Relaxed crystal structures

Ag3NSeO3 (R3c), relaxed in HSE06:
{"group": "R3c", "cell": {"a": 8.579, "c": 11.833}, "sites": [["Ag", "18b", 0.0718, 0.2584, 0], ["N", "6a", 0, 0, 0.07], ["Se", "6a", 0, 0, 0.2153], ["O", "18b", 0.0525, 0.1998, 0.2676]]}

Ag2BeGeO4 (Pc), relaxed in HSE06:
{"group": "Pc", "cell": {"a": 5.237, "b": 5.276, "c": 8.702, "beta": 127.2}, "sites": [["Ag", "2a", 0, 0.1999, 0], ["Ag", "2a", 0.2556, 0.2846, 0.7522], ["Be", "2a", 0.5057, 0.2018, 0.5], ["Ge", "2a", 0.7575, 0.2999, 0.2512], ["O", "2a", 0.1428, 0.2767, 0.3113], ["O", "2a", 0.4955, 0.0971, 0.0562], ["O", "2a", 0.6295, 0.3835, 0.6874], ["O", "2a", 0.7602, 0.2241, 0.4482]]}
